Relaxed structures: WTlOBr4

In WTlOBr4, a fraction x of the Tl atoms was replaced by In. Every composition used one cell of 14 atoms with 2 of these sites, and the atoms and the lattice relaxed.

WTlOBr4 (C2/m), relaxed in r2SCAN+rVV10 (VASP):
{"group": "C2/m", "cell": {"a": 12.992, "b": 3.794, "c": 7.782, "beta": 108.27}, "sites": [["Br", "4i", 0.1403, 0.5, 0.34], ["Br", "4i", 0.1469, 0.5, 0.8034], ["O", "2c", 0, 0, 0.5], ["Tl", "2a", 0, 0, 0], ["W", "2d", 0, 0.5, 0.5]]}

WTlOBr4 (started in C2/m), relaxed in rev-vdW-DF2 (VASP) (doubtful: it relaxed to a cell whose proportions differ from the given one's by over 8%):
{"group": "P-1", "cell": {"a": 3.813, "b": 6.772, "c": 7.798, "alpha": 72.56, "beta": 89.99, "gamma": 73.65}, "sites": [["Br", "2i", 0.3527, 0.2947, 0.1961], ["Br", "2i", 0.3586, 0.2828, 0.66], ["O", "1b", 0, 0, 0.5], ["Tl", "1a", 0, 0, 0], ["W", "1f", 0.5, 0, 0.5]]}

W2TlInO2Br8 (P-1), relaxed in rev-vdW-DF2 (VASP) (doubtful: it relaxed to a cell whose proportions differ from the given one's by over 8%):
{"group": "P-1", "cell": {"a": 6.757, "b": 7.622, "c": 8.63, "alpha": 102.75, "beta": 113.0, "gamma": 106.38}, "sites": [["Br", "2i", 0.0548, 0.8532, 0.3365], ["Br", "2i", 0.0551, 0.3429, 0.3377], ["Br", "2i", 0.4868, 0.4156, 0.1936], ["Br", "2i", 0.487, 0.9246, 0.1937], ["In", "1a", 0, 0, 0], ["O", "2i", 0.4957, 0.748, 0.496], ["Tl", "1c", 0, 0.5, 0], ["W", "1f", 0.5, 0, 0.5], ["W", "1h", 0.5, 0.5, 0.5]]}

WInOBr4 (P-1), relaxed in r2SCAN+rVV10 (VASP):
{"group": "P-1", "cell": {"a": 3.787, "b": 6.732, "c": 7.682, "alpha": 107.33, "beta": 90.01, "gamma": 106.32}, "sites": [["Br", "2i", 0.3544, 0.7089, 0.1913], ["Br", "2i", 0.3604, 0.7205, 0.6664], ["In", "1a", 0, 0, 0], ["O", "1b", 0, 0, 0.5], ["W", "1f", 0.5, 0, 0.5]]}

WInOBr4 (P-1), relaxed in rev-vdW-DF2 (VASP) (doubtful: it relaxed to a cell whose proportions differ from the given one's by over 8%):
{"group": "P-1", "cell": {"a": 3.808, "b": 6.743, "c": 7.721, "alpha": 107.29, "beta": 90.02, "gamma": 106.4}, "sites": [["Br", "2i", 0.3535, 0.7076, 0.192], ["Br", "2i", 0.3593, 0.7182, 0.665], ["In", "1a", 0, 0, 0], ["O", "1b", 0, 0, 0.5], ["W", "1f", 0.5, 0, 0.5]]}
